Relaxed point defects in Bi2GeTe4 (R-3m)

Each is one defect in a periodic cell, named by the atoms that it adds and removes. Nearby atoms may have rearranged, and its site needn't be the most stable one. Unless it was free, the lattice is the bulk crystal's, which may come from another functional.

Si in place of one Ge atom (Bi32Ge15SiTe64), relaxed in r2SCAN+rVV10:
112
Lattice="8.6708 -5.0061 -13.9742 0 10.0121 -13.9742 8.6708 5.0061 13.9742" pbc="T T T"
Te 8.654 5.002 -22.387
Te 8.686 2.501 -19.517
Te 6.51 6.272 -19.516
Te 10.863 6.278 -19.512
Bi 8.683 -0.017 -17.738
Bi 6.517 3.751 -17.748
Bi 10.85 3.754 -17.745
Bi 4.337 7.515 -17.741
Bi 8.682 7.511 -17.743
Bi 13.027 7.512 -17.736
Te 8.668 -2.543 -15.626
Te 6.501 1.25 -15.642
Te 10.834 1.252 -15.643
Te 4.332 5.016 -15.642
Te 8.668 5.011 -15.639
Te 13.005 5.013 -15.64
Te 2.129 8.788 -15.624
Te 6.495 8.77 -15.643
Te 10.839 8.766 -15.64
Te 15.213 8.785 -15.622
Ge 10.823 -1.268 -13.977
Ge 8.667 2.503 -13.973
Ge 13 2.504 -13.974
Ge 2.165 6.274 -13.978
Ge 6.499 6.267 -13.97
Ge 10.835 6.262 -13.97
Ge 15.177 6.274 -13.973
Ge 13.019 10.009 -13.969
Si 17.331 10.001 -13.967
Te 8.67 -0.005 -12.304
Te 6.502 3.756 -12.304
Te 10.837 3.754 -12.302
Te 4.333 7.514 -12.302
Te 8.67 7.512 -12.3
Te 13.008 7.509 -12.299
Bi 8.651 -2.498 -10.191
Bi 6.486 1.256 -10.199
Bi 10.821 1.255 -10.197
Bi 4.318 5.015 -10.198
Bi 8.654 5.012 -10.194
Bi 12.99 5.008 -10.193
Bi 2.15 8.766 -10.188
Bi 6.487 8.769 -10.195
Bi 10.823 8.765 -10.192
Bi 15.159 8.766 -10.188
Te 6.479 -1.255 -8.421
Te 10.822 -1.258 -8.423
Te 4.313 2.497 -8.426
Te 8.65 2.498 -8.422
Te 12.991 2.495 -8.422
Te 15.157 6.246 -8.419
Te 2.147 6.252 -8.421
Te 6.483 6.255 -8.42
Te 10.822 6.252 -8.419
Te 4.316 10.012 -8.422
Te 8.655 10.01 -8.421
Te 12.987 10.009 -8.417
Te 4.351 0.006 -5.558
Te 8.682 0.007 -5.555
Te 13.021 0.004 -5.553
Te 2.18 3.767 -5.555
Te 6.515 3.764 -5.556
Te 10.852 3.762 -5.557
Te 15.19 3.763 -5.556
Te 4.347 7.521 -5.553
Te 8.685 7.52 -5.554
Te 13.022 7.518 -5.553
Te 10.856 11.272 -5.556
Te 6.515 11.276 -5.55
Bi 2.18 1.249 -3.786
Bi 10.851 1.248 -3.78
Bi 15.188 1.25 -3.785
Bi 6.513 1.251 -3.781
Bi 4.347 5.007 -3.782
Bi 8.682 5.005 -3.781
Bi 13.019 5.001 -3.779
Bi 6.516 8.762 -3.778
Bi 10.852 8.76 -3.778
Bi 8.689 12.515 -3.782
Te 4.33 2.506 -1.674
Te 8.666 2.506 -1.673
Te 13.006 2.502 -1.672
Te 6.498 6.262 -1.672
Te 10.835 6.261 -1.672
Te 8.668 10.021 -1.672
Ge 4.319 0.01 -0.002
Ge 8.666 0.004 0
Ge 15.179 3.742 -0.007
Ge 6.496 3.758 -0.004
Ge 10.836 3.752 -0.004
Ge 8.667 7.516 -0.004
Ge 13.003 7.512 -0.002
Te 2.128 1.229 1.649
Te 15.213 1.224 1.646
Te 8.67 12.562 1.646
Te 10.843 1.247 1.668
Te 6.497 1.252 1.667
Te 4.329 5.003 1.667
Te 8.669 5.006 1.663
Te 13.008 5 1.664
Te 6.501 8.765 1.668
Te 10.835 8.767 1.666
Bi 4.307 2.503 3.761
Bi 8.653 2.508 3.77
Bi 13 2.502 3.765
Bi 6.484 6.26 3.767
Bi 10.823 6.264 3.765
Bi 8.654 10.025 3.766
Te 6.473 3.742 5.539
Te 10.83 3.746 5.539
Te 8.653 7.514 5.539
Te 8.685 5.013 8.413

Sn in place of one Ge atom (Bi32Ge15SnTe64), relaxed in r2SCAN+rVV10:
112
Lattice="8.6708 -5.0061 -13.9742 0 10.0121 -13.9742 8.6708 5.0061 13.9742" pbc="T T T"
Te 8.649 4.999 -22.399
Te 8.688 2.532 -19.556
Te 6.537 6.256 -19.553
Te 10.833 6.254 -19.559
Bi 8.688 0.019 -17.779
Bi 6.524 3.754 -17.769
Bi 10.851 3.755 -17.767
Bi 4.367 7.499 -17.777
Bi 8.686 7.503 -17.767
Bi 13.003 7.492 -17.778
Te 8.668 -2.419 -15.692
Te 10.838 1.265 -15.65
Te 4.344 5.005 -15.65
Te 8.669 5.009 -15.651
Te 2.239 8.726 -15.693
Te 15.103 8.722 -15.692
Te 6.511 8.764 -15.652
Te 6.501 1.263 -15.649
Te 12.998 5.004 -15.65
Te 10.829 8.76 -15.65
Ge 10.847 -1.229 -13.974
Ge 4.334 2.506 -13.973
Ge 8.668 2.509 -13.977
Ge 13.003 2.504 -13.973
Ge 2.185 6.236 -13.975
Ge 6.505 6.263 -13.977
Ge 10.833 6.257 -13.976
Te 8.669 0.002 -12.307
Te 6.503 3.756 -12.304
Te 10.837 3.754 -12.303
Te 4.338 7.508 -12.305
Te 8.67 7.509 -12.303
Te 13.004 7.506 -12.305
Bi 8.655 -2.493 -10.191
Bi 6.484 1.258 -10.197
Bi 10.818 1.256 -10.195
Bi 4.32 5.01 -10.196
Bi 8.654 5.011 -10.196
Bi 12.988 5.008 -10.192
Bi 2.157 8.763 -10.189
Bi 6.49 8.766 -10.195
Bi 10.823 8.763 -10.191
Bi 15.152 8.759 -10.192
Te 6.485 -1.253 -8.414
Te 10.815 -1.253 -8.409
Te 4.32 2.497 -8.417
Te 8.647 2.499 -8.421
Te 12.981 2.498 -8.418
Te 2.152 6.249 -8.414
Te 10.818 6.249 -8.418
Te 6.485 6.251 -8.421
Te 15.149 6.25 -8.41
Te 4.321 10.004 -8.413
Te 8.653 10.003 -8.417
Te 12.986 10.001 -8.41
Te 4.354 0.014 -5.562
Te 8.687 0.013 -5.555
Te 13.018 0.01 -5.559
Te 2.191 3.763 -5.562
Te 6.522 3.766 -5.555
Te 10.854 3.765 -5.553
Te 15.188 3.763 -5.559
Te 4.359 7.516 -5.554
Te 8.691 7.517 -5.552
Te 13.021 7.517 -5.556
Te 6.526 11.268 -5.561
Te 10.855 11.268 -5.559
Bi 10.85 1.25 -3.778
Bi 15.182 1.25 -3.782
Bi 2.189 1.254 -3.78
Bi 6.517 1.252 -3.78
Bi 4.352 5.006 -3.78
Bi 8.685 5.005 -3.777
Bi 13.021 5.005 -3.778
Bi 6.521 8.759 -3.778
Bi 10.856 8.757 -3.777
Bi 8.687 12.508 -3.779
Te 4.337 2.509 -1.666
Te 8.669 2.507 -1.67
Te 13.002 2.507 -1.667
Te 6.502 6.263 -1.669
Te 10.837 6.26 -1.669
Te 8.672 10.012 -1.666
Sn -0.001 -0.001 0.001
Ge 4.363 0.008 0.002
Ge 8.67 0.003 0
Ge 12.978 0.001 0.005
Ge 6.505 3.762 0.004
Ge 10.832 3.756 0.005
Ge 15.156 3.779 0
Ge 8.67 7.508 0.005
Ge 6.492 11.242 0.003
Te 2.238 1.292 1.72
Te 6.513 1.258 1.678
Te 10.83 1.251 1.678
Te 15.103 1.288 1.721
Te 4.341 5.011 1.678
Te 8.671 5.006 1.679
Te 12.996 5.01 1.677
Te 6.5 8.75 1.678
Te 10.839 8.752 1.677
Te 8.672 12.433 1.721
Bi 4.336 2.521 3.806
Bi 8.655 2.514 3.797
Bi 12.974 2.515 3.804
Bi 6.489 6.259 3.795
Bi 10.817 6.26 3.795
Bi 8.651 9.994 3.806
Te 6.507 3.759 5.587
Te 10.806 3.758 5.582
Te 8.652 7.482 5.582
Te 8.692 5.016 8.428

Al in place of one Ge atom (AlBi32Ge15Te64, charge -1), relaxed in r2SCAN+rVV10:
112
Lattice="8.6708 -5.0061 -13.9742 0 10.0121 -13.9742 8.6708 5.0061 13.9742" pbc="T T T"
Te 8.651 4.997 -22.373
Te 8.688 2.497 -19.52
Te 6.508 6.272 -19.516
Te 10.864 6.28 -19.513
Bi 6.529 3.753 -17.759
Bi 10.845 3.757 -17.756
Bi 8.686 7.497 -17.755
Bi 8.688 -0.039 -17.716
Bi 4.318 7.525 -17.718
Bi 13.052 7.517 -17.711
Te 8.667 -2.54 -15.634
Te 6.502 1.25 -15.644
Te 10.835 1.256 -15.648
Te 4.336 5.011 -15.643
Te 8.67 5.008 -15.641
Te 13.001 5.007 -15.645
Te 2.134 8.788 -15.636
Te 6.503 8.768 -15.644
Te 10.838 8.762 -15.642
Te 15.199 8.78 -15.64
Ge 10.819 -1.275 -13.978
Ge 4.334 2.505 -13.974
Ge 8.668 2.495 -13.972
Ge 13.001 2.504 -13.973
Ge 2.161 6.28 -13.975
Ge 6.5 6.268 -13.971
Ge 10.843 6.261 -13.97
Ge 15.188 6.282 -13.969
Ge 13.029 10.009 -13.967
Al 17.338 10.009 -13.971
Te 8.668 -0.012 -12.302
Te 6.502 3.754 -12.304
Te 10.838 3.751 -12.3
Te 4.331 7.514 -12.3
Te 8.673 7.512 -12.3
Te 13.012 7.51 -12.297
Bi 8.647 -2.511 -10.188
Bi 6.481 1.248 -10.194
Bi 10.819 1.247 -10.192
Bi 4.31 5.013 -10.192
Bi 8.655 5.011 -10.195
Bi 12.997 5.008 -10.185
Bi 2.144 8.768 -10.181
Bi 6.483 8.776 -10.19
Bi 10.832 8.773 -10.184
Bi 15.168 8.77 -10.187
Te 6.476 -1.26 -8.417
Te 10.818 -1.261 -8.42
Te 4.317 2.494 -8.422
Te 8.647 2.497 -8.423
Te 12.981 2.491 -8.419
Te 2.141 6.244 -8.416
Te 15.161 6.245 -8.414
Te 6.482 6.255 -8.422
Te 10.818 6.251 -8.419
Te 4.318 10.019 -8.421
Te 8.656 10.007 -8.418
Te 12.99 10.014 -8.412
Te 4.351 0 -5.562
Te 8.683 0.009 -5.555
Te 13.02 -0.005 -5.552
Te 2.178 3.768 -5.56
Te 6.52 3.765 -5.555
Te 10.854 3.76 -5.553
Te 15.198 3.768 -5.558
Te 4.357 7.524 -5.553
Te 8.69 7.519 -5.553
Te 13.022 7.52 -5.554
Te 6.518 11.279 -5.55
Te 10.862 11.274 -5.556
Bi 2.172 1.242 -3.787
Bi 6.506 1.242 -3.787
Bi 10.856 1.239 -3.783
Bi 15.193 1.245 -3.79
Bi 4.341 5.007 -3.788
Bi 8.683 5.006 -3.778
Bi 13.028 5.001 -3.783
Bi 6.519 8.769 -3.781
Bi 10.858 8.767 -3.78
Bi 8.692 12.526 -3.782
Te 4.327 2.505 -1.674
Te 8.665 2.505 -1.673
Te 13.009 2.5 -1.672
Te 6.498 6.264 -1.672
Te 10.836 6.26 -1.67
Te 8.672 10.025 -1.671
Ge 4.31 0.01 -0.001
Ge 8.667 0.004 0.001
Ge 10.836 3.749 -0.001
Ge 15.181 3.734 -0.002
Ge 6.494 3.757 -0.002
Ge 8.668 7.52 -0.001
Te 2.141 1.234 1.667
Te 10.838 1.247 1.672
Te 15.207 1.225 1.662
Te 6.499 1.255 1.671
Te 4.336 5.008 1.674
Te 8.669 5.007 1.668
Te 13.003 5.003 1.669
Te 6.501 8.757 1.676
Te 10.837 8.764 1.671
Te 8.672 12.553 1.66
Bi 4.284 2.498 3.74
Bi 13.023 2.489 3.744
Bi 8.651 10.049 3.744
Bi 8.653 2.519 3.784
Bi 6.492 6.255 3.784
Bi 10.812 6.261 3.783
Te 6.474 3.734 5.543
Te 10.834 3.742 5.543
Te 8.652 7.515 5.546
Te 8.687 5.016 8.402

Al in place of one Ge atom (AlBi32Ge15Te64, charge +1), relaxed in r2SCAN+rVV10:
112
Lattice="8.6708 -5.0061 -13.9742 0 10.0121 -13.9742 8.6708 5.0061 13.9742" pbc="T T T"
Te 8.654 4.999 -22.389
Te 8.682 2.507 -19.517
Te 6.512 6.27 -19.517
Te 10.866 6.266 -19.512
Bi 8.686 0.017 -17.792
Bi 4.366 7.506 -17.784
Bi 13.011 7.501 -17.785
Bi 10.862 3.749 -17.736
Bi 6.501 3.752 -17.732
Bi 8.686 7.525 -17.733
Te 8.676 -2.617 -15.579
Te 6.513 1.245 -15.643
Te 10.835 1.244 -15.641
Te 4.324 5.025 -15.643
Te 8.672 5.011 -15.639
Te 13.017 5.018 -15.64
Te 2.075 8.823 -15.575
Te 6.49 8.764 -15.643
Te 10.856 8.763 -15.646
Te 15.288 8.824 -15.579
Ge 6.516 -1.253 -13.978
Ge 10.834 -1.251 -13.979
Ge 4.338 2.506 -13.976
Ge 8.668 2.508 -13.965
Ge 6.496 6.253 -13.965
Ge 10.835 6.258 -13.969
Ge 4.328 10.001 -13.981
Ge 8.679 10.008 -13.976
Te 8.67 -0.003 -12.3
Te 10.837 3.747 -12.303
Te 6.5 3.752 -12.297
Te 4.332 7.503 -12.299
Te 8.667 7.503 -12.302
Te 13.006 7.504 -12.301
Bi 8.657 -2.495 -10.182
Bi 6.498 1.257 -10.189
Bi 10.825 1.257 -10.193
Bi 4.323 5.007 -10.191
Bi 8.659 5.006 -10.187
Bi 12.989 5.009 -10.198
Bi 2.149 8.758 -10.19
Bi 6.49 8.754 -10.195
Bi 10.823 8.751 -10.199
Bi 15.152 8.755 -10.183
Te 6.491 -1.254 -8.414
Te 10.831 -1.253 -8.415
Te 4.32 2.493 -8.426
Te 8.662 2.494 -8.415
Te 13.001 2.493 -8.426
Te 2.156 6.249 -8.412
Te 6.488 6.248 -8.418
Te 15.155 6.247 -8.412
Te 10.829 6.25 -8.417
Te 4.319 9.999 -8.416
Te 8.66 10.004 -8.428
Te 12.986 9.993 -8.416
Te 4.359 0.016 -5.563
Te 8.685 0.004 -5.553
Te 13.021 0.011 -5.561
Te 2.187 3.766 -5.568
Te 6.516 3.761 -5.56
Te 10.855 3.763 -5.559
Te 15.184 3.764 -5.567
Te 4.341 7.52 -5.554
Te 8.682 7.517 -5.562
Te 13.024 7.519 -5.554
Te 6.515 11.264 -5.563
Te 10.855 11.264 -5.563
Bi 2.192 1.258 -3.798
Bi 6.522 1.258 -3.781
Bi 10.853 1.256 -3.783
Bi 15.193 1.253 -3.791
Bi 4.355 5.003 -3.782
Bi 8.686 5.005 -3.789
Bi 13.021 5.005 -3.786
Bi 6.519 8.754 -3.785
Bi 10.847 8.753 -3.788
Bi 8.69 12.506 -3.802
Te 4.338 2.507 -1.681
Te 8.679 2.504 -1.677
Te 13.011 2.505 -1.682
Te 6.508 6.261 -1.677
Te 10.844 6.261 -1.68
Te 8.673 10.016 -1.681
Al 0.004 0.003 0.001
Ge 13.026 0.002 -0.006
Ge 6.508 3.748 -0.01
Ge 10.851 3.754 -0.014
Ge 4.336 7.503 -0.003
Ge 8.677 7.506 -0.014
Ge 6.505 11.262 -0.004
Ge 10.827 11.271 -0.002
Te 2.055 1.187 1.597
Te 15.27 1.188 1.593
Te 8.667 12.63 1.599
Te 6.492 1.244 1.666
Te 10.859 1.245 1.663
Te 4.325 4.991 1.661
Te 8.672 5.001 1.658
Te 13.02 4.987 1.665
Te 6.506 8.767 1.66
Te 10.832 8.768 1.664
Bi 8.662 2.484 3.747
Bi 4.336 2.508 3.806
Bi 12.981 2.506 3.807
Bi 6.479 6.262 3.751
Bi 10.841 6.262 3.75
Bi 8.656 9.996 3.81
Te 6.479 3.743 5.528
Te 10.832 3.74 5.534
Te 8.659 7.506 5.533
Te 8.689 5.013 8.409

Al in place of one Ge atom (AlBi32Ge15Te64, atomic moments summing to 0.5 μB), relaxed in r2SCAN+rVV10:
112
Lattice="8.6708 -5.0061 -13.9742 0 10.0121 -13.9742 8.6708 5.0061 13.9742" pbc="T T T"
Te 8.653 5.001 -22.378
Te 8.687 2.5 -19.515
Te 6.511 6.272 -19.514
Te 10.865 6.275 -19.513
Bi 8.687 -0.014 -17.742
Bi 6.516 3.753 -17.744
Bi 10.852 3.754 -17.744
Bi 4.338 7.512 -17.741
Bi 8.684 7.51 -17.741
Bi 13.028 7.509 -17.74
Te 8.672 -2.569 -15.608
Te 6.505 1.247 -15.641
Te 10.836 1.249 -15.641
Te 4.329 5.016 -15.641
Te 8.67 5.01 -15.637
Te 13.009 5.014 -15.64
Te 2.109 8.799 -15.606
Te 6.492 8.766 -15.642
Te 10.844 8.767 -15.642
Te 15.231 8.796 -15.614
Ge 6.511 -1.261 -13.978
Ge 4.335 2.504 -13.977
Ge 8.67 2.502 -13.969
Ge 13.004 2.504 -13.975
Ge 2.161 6.268 -13.975
Ge 6.497 6.263 -13.969
Ge 10.84 6.265 -13.971
Te 8.673 -0.004 -12.3
Te 6.503 3.754 -12.303
Te 10.84 3.754 -12.303
Te 4.332 7.51 -12.299
Te 8.671 7.51 -12.302
Te 13.011 7.511 -12.3
Bi 8.656 -2.5 -10.183
Bi 6.489 1.256 -10.196
Bi 10.825 1.257 -10.196
Bi 4.318 5.011 -10.195
Bi 8.656 5.01 -10.194
Bi 12.993 5.01 -10.194
Bi 2.149 8.766 -10.185
Bi 6.487 8.765 -10.194
Bi 10.825 8.764 -10.194
Bi 15.161 8.765 -10.186
Te 6.483 -1.257 -8.42
Te 10.828 -1.257 -8.419
Te 4.317 2.494 -8.422
Te 8.655 2.496 -8.42
Te 12.994 2.494 -8.42
Te 2.146 6.248 -8.419
Te 15.159 6.245 -8.418
Te 6.484 6.252 -8.42
Te 10.824 6.252 -8.419
Te 4.318 10.012 -8.419
Te 8.655 10.009 -8.421
Te 12.988 10.008 -8.42
Te 4.354 0.005 -5.557
Te 8.686 0.005 -5.554
Te 13.023 0.001 -5.557
Te 2.182 3.767 -5.559
Te 6.516 3.761 -5.557
Te 10.855 3.761 -5.557
Te 15.195 3.764 -5.559
Te 4.347 7.519 -5.555
Te 8.684 7.517 -5.556
Te 13.024 7.519 -5.555
Te 6.513 11.27 -5.556
Te 10.856 11.269 -5.557
Bi 2.181 1.247 -3.791
Bi 6.516 1.249 -3.781
Bi 10.854 1.249 -3.782
Bi 15.193 1.247 -3.791
Bi 4.348 5.003 -3.782
Bi 8.684 5.003 -3.782
Bi 13.023 5.002 -3.783
Bi 6.516 8.757 -3.779
Bi 10.851 8.758 -3.781
Bi 8.686 12.514 -3.792
Te 4.331 2.503 -1.677
Te 8.669 2.505 -1.674
Te 13.01 2.504 -1.677
Te 6.5 6.26 -1.673
Te 10.838 6.259 -1.675
Te 8.669 10.017 -1.676
Ge 4.318 0.001 -0.002
Ge 8.668 0.002 -0.002
Ge 13.023 0.003 0.002
Ge 2.158 3.743 -0.003
Ge 6.498 3.752 -0.006
Ge 10.842 3.752 -0.008
Ge 8.67 7.512 -0.008
Ge 6.51 11.276 -0.001
Te 2.11 1.217 1.637
Te 15.233 1.213 1.629
Te 8.67 12.582 1.631
Te 6.495 1.249 1.667
Te 10.846 1.248 1.665
Te 4.331 5 1.665
Te 8.671 5.004 1.661
Te 13.012 4.999 1.663
Te 6.505 8.765 1.664
Te 10.836 8.766 1.663
Bi 4.312 2.503 3.764
Bi 8.657 2.505 3.766
Bi 13.003 2.501 3.763
Bi 6.488 6.26 3.767
Bi 10.826 6.26 3.766
Bi 8.654 10.025 3.765
Te 6.475 3.739 5.537
Te 10.831 3.741 5.537
Te 8.655 7.512 5.536
Te 8.689 5.012 8.401
Al 8.669 5.004 13.974

Al in place of one Ge atom (AlBi14Ge6Te28, charge +1), relaxed in HSE06:
49
Lattice="-10.8385 3.7546 0 -2.1677 11.2636 0 0 -5.0061 -13.9742" pbc="T T T"
Ge -2.136 -1.241 -13.96
Ge -8.679 2.515 -13.965
Ge -4.345 2.49 -13.953
Ge -10.862 6.264 -13.956
Ge -6.502 -1.268 -13.95
Al -10.83 -1.245 -13.949
Te -8.755 -0.036 -12.366
Te -2.174 3.891 -12.407
Te -4.219 7.448 -12.387
Te -4.326 0.009 -12.298
Te -10.838 3.779 -12.3
Te -6.498 3.759 -12.305
Te -8.644 7.506 -12.305
Bi -10.823 1.273 -10.191
Bi -6.492 1.295 -10.21
Bi -8.673 5.032 -10.196
Bi -4.349 5.036 -10.235
Bi -10.872 8.761 -10.218
Bi -6.549 8.783 -10.198
Bi -2.169 1.208 -10.137
Te -4.342 2.528 -8.466
Te -6.475 6.29 -8.46
Te -2.153 6.272 -8.465
Te -8.656 10.018 -8.497
Te -2.148 -1.226 -8.429
Te -8.637 2.521 -8.449
Te -10.816 6.287 -8.445
Te -10.852 3.739 -5.476
Te -6.529 3.72 -5.481
Te -2.189 3.722 -5.495
Te -8.66 7.483 -5.473
Te -4.366 7.485 -5.49
Te -10.86 11.24 -5.509
Te -4.348 -0.011 -5.444
Bi -2.18 8.736 -3.758
Bi -10.836 8.803 -3.801
Bi -6.454 1.23 -3.738
Bi -2.134 1.245 -3.734
Bi -8.655 4.979 -3.716
Bi -4.329 4.978 -3.738
Bi -6.507 8.716 -3.722
Te -4.36 2.504 -1.637
Te -8.785 2.563 -1.559
Te -2.17 6.237 -1.642
Te -6.511 6.251 -1.638
Te -8.678 10.002 -1.644
Te -4.253 10.046 -1.579
Te -10.833 6.12 -1.538
Ge -6.488 11.265 -0.002

Mn in place of one Ge atom (Bi14Ge6MnTe28, charge +1, atomic moments summing to 3.9 μB), loosely relaxed in r2SCAN+rVV10:
49
Lattice="-10.8385 3.7546 0 -2.1677 11.2636 0 0 -5.0061 -13.9742" pbc="T T T"
Ge -6.508 -1.267 -13.959
Ge -4.327 2.491 -13.968
Ge -10.885 6.246 -13.964
Te -4.234 7.455 -12.405
Te -8.681 -0.01 -12.338
Te -4.316 0.001 -12.317
Te -10.829 3.754 -12.317
Te -6.496 3.757 -12.32
Te -2.17 3.798 -12.346
Te -8.659 7.511 -12.308
Bi -2.171 1.23 -10.157
Bi -10.825 1.264 -10.179
Bi -6.49 1.278 -10.246
Bi -8.676 5.016 -10.196
Bi -4.336 5.02 -10.224
Bi -10.871 8.746 -10.209
Bi -6.516 8.748 -10.207
Te -8.638 10.004 -8.483
Te -2.145 -1.245 -8.399
Te -8.633 2.507 -8.43
Te -4.323 2.527 -8.425
Te -10.805 6.284 -8.414
Te -6.479 6.261 -8.429
Te -2.143 6.267 -8.424
Te -10.858 3.74 -5.553
Te -6.519 3.746 -5.551
Te -2.193 3.724 -5.569
Te -8.675 7.475 -5.557
Te -10.853 11.256 -5.58
Te -4.359 0.001 -5.493
Te -4.368 7.503 -5.548
Bi -6.482 1.26 -3.78
Bi -2.13 1.263 -3.775
Bi -8.663 4.986 -3.762
Bi -4.323 4.992 -3.79
Bi -2.176 8.743 -3.806
Bi -10.828 8.776 -3.831
Bi -6.511 8.729 -3.739
Te -4.343 2.497 -1.679
Te -6.502 6.25 -1.669
Te -2.172 6.252 -1.672
Te -8.685 10.007 -1.669
Te -8.762 2.552 -1.586
Te -10.829 6.21 -1.64
Te -4.317 10.016 -1.649
Mn -10.832 3.752 -0.007
Ge -2.116 3.762 -0.026
Ge -8.672 7.517 -0.018
Ge -6.493 11.276 -0.027

Mn in place of one Ge atom (Bi14Ge6MnTe28, atomic moments summing to 4.6 μB), relaxed in r2SCAN+rVV10:
49
Lattice="-10.8385 3.7546 0 -2.1677 11.2636 0 0 -5.0061 -13.9742" pbc="T T T"
Ge -2.13 -1.259 -13.961
Ge -8.678 2.508 -13.961
Ge -4.327 2.499 -13.952
Ge -10.874 6.267 -13.953
Ge -6.484 6.269 -13.973
Mn -2.167 6.257 -13.962
Ge -6.52 -1.263 -13.944
Te -8.696 -0.01 -12.324
Te -4.324 0.006 -12.292
Te -10.834 3.762 -12.294
Te -6.497 3.765 -12.299
Te -2.176 3.808 -12.345
Te -8.656 7.51 -12.293
Te -4.283 7.486 -12.346
Bi -10.837 1.276 -10.171
Bi -6.509 1.262 -10.23
Bi -2.176 1.251 -10.164
Bi -8.67 5.024 -10.184
Bi -4.35 5.018 -10.212
Bi -10.85 8.77 -10.194
Bi -6.511 8.776 -10.213
Te -8.641 10.015 -8.454
Te -2.143 -1.223 -8.407
Te -8.637 2.513 -8.416
Te -4.336 2.521 -8.427
Te -10.812 6.287 -8.411
Te -6.472 6.283 -8.422
Te -2.154 6.268 -8.425
Te -4.363 -0.008 -5.487
Te -10.85 3.74 -5.519
Te -6.53 3.727 -5.521
Te -2.193 3.728 -5.534
Te -8.667 7.49 -5.515
Te -4.369 7.494 -5.529
Te -10.858 11.232 -5.531
Bi -2.154 1.242 -3.75
Bi -4.334 4.986 -3.756
Bi -2.168 8.733 -3.771
Bi -10.828 8.759 -3.778
Bi -6.491 1.236 -3.727
Bi -8.655 4.993 -3.731
Bi -6.495 8.749 -3.712
Te -8.682 10.004 -1.65
Te -8.721 2.526 -1.598
Te -4.347 2.502 -1.648
Te -10.829 6.205 -1.597
Te -6.508 6.248 -1.641
Te -2.171 6.248 -1.645
Te -4.311 10.021 -1.618

Mn in place of one Ge atom (Bi14Ge6MnTe28, atomic moments summing to 4.6 μB), relaxed in HSE06:
49
Lattice="-10.8385 3.7546 0 -2.1677 11.2636 0 0 -5.0061 -13.9742" pbc="T T T"
Ge -2.13 -1.259 -13.956
Ge -8.68 2.506 -13.966
Ge -10.873 6.266 -13.958
Ge -6.483 6.27 -13.969
Mn -2.167 6.256 -13.963
Ge -6.518 -1.263 -13.948
Ge -4.327 2.5 -13.949
Te -8.676 0 -12.32
Te -4.326 0.008 -12.295
Te -10.832 3.763 -12.3
Te -6.498 3.763 -12.302
Te -2.171 3.791 -12.341
Te -8.658 7.513 -12.299
Te -4.297 7.493 -12.336
Bi -2.179 1.246 -10.173
Bi -10.839 1.275 -10.186
Bi -6.503 1.271 -10.235
Bi -8.675 5.027 -10.198
Bi -4.351 5.025 -10.226
Bi -10.857 8.769 -10.208
Bi -6.521 8.782 -10.222
Te -8.642 2.518 -8.464
Te -4.332 2.535 -8.469
Te -10.814 6.288 -8.454
Te -6.481 6.288 -8.468
Te -2.151 6.273 -8.468
Te -8.661 10.023 -8.502
Te -2.144 -1.224 -8.448
Te -10.853 3.737 -5.473
Te -6.523 3.721 -5.471
Te -2.189 3.721 -5.485
Te -8.677 7.478 -5.473
Te -4.362 7.492 -5.474
Te -10.862 11.238 -5.498
Te -4.342 -0.014 -5.438
Bi -2.164 8.735 -3.755
Bi -10.825 8.768 -3.768
Bi -6.483 1.227 -3.719
Bi -2.146 1.24 -3.735
Bi -8.653 4.986 -3.717
Bi -4.329 4.984 -3.744
Bi -6.503 8.738 -3.707
Te -8.705 2.517 -1.606
Te -4.344 2.498 -1.644
Te -10.835 6.22 -1.603
Te -6.509 6.248 -1.64
Te -2.172 6.249 -1.638
Te -8.676 10.004 -1.647
Te -4.33 10.01 -1.624

Mn in place of one Ge atom (Bi14Ge6MnTe28, charge +1, atomic moments summing to 4 μB), relaxed in HSE06:
49
Lattice="-10.8385 3.7546 0 -2.1677 11.2636 0 0 -5.0061 -13.9742" pbc="T T T"
Ge -6.51 -1.274 -13.961
Ge -10.88 6.244 -13.971
Te -2.177 3.774 -12.351
Te -4.278 7.48 -12.373
Te -8.664 0.003 -12.341
Te -4.32 0.005 -12.326
Te -10.825 3.755 -12.332
Te -6.486 3.763 -12.321
Te -8.665 7.514 -12.318
Bi -6.489 1.282 -10.258
Bi -2.185 1.23 -10.177
Bi -10.822 1.27 -10.197
Bi -8.679 5.017 -10.209
Bi -4.34 5.029 -10.239
Bi -6.526 8.747 -10.224
Bi -10.864 8.752 -10.214
Te -2.152 -1.253 -8.461
Te -8.631 2.518 -8.476
Te -4.314 2.536 -8.476
Te -10.821 6.274 -8.462
Te -6.483 6.268 -8.481
Te -2.145 6.282 -8.472
Te -8.645 10.026 -8.519
Te -4.355 -0.019 -5.47
Te -10.855 3.726 -5.517
Te -6.517 3.738 -5.509
Te -2.179 3.733 -5.527
Te -8.683 7.471 -5.514
Te -4.37 7.488 -5.513
Te -10.848 11.26 -5.53
Bi -6.474 1.261 -3.76
Bi -2.136 1.256 -3.769
Bi -4.321 4.991 -3.774
Bi -2.178 8.738 -3.787
Bi -10.813 8.777 -3.807
Bi -8.659 4.978 -3.745
Bi -6.51 8.727 -3.726
Te -4.335 2.492 -1.664
Te -6.512 6.244 -1.662
Te -2.172 6.249 -1.653
Te -8.679 10.004 -1.656
Te -8.721 2.527 -1.607
Te -10.822 6.233 -1.633
Te -4.335 10.004 -1.642
Mn -10.835 3.752 -0.003
Ge -2.119 3.763 -0.013
Ge -8.666 7.527 -0.01
Ge -4.332 7.489 0.001
Ge -6.49 11.282 -0.02
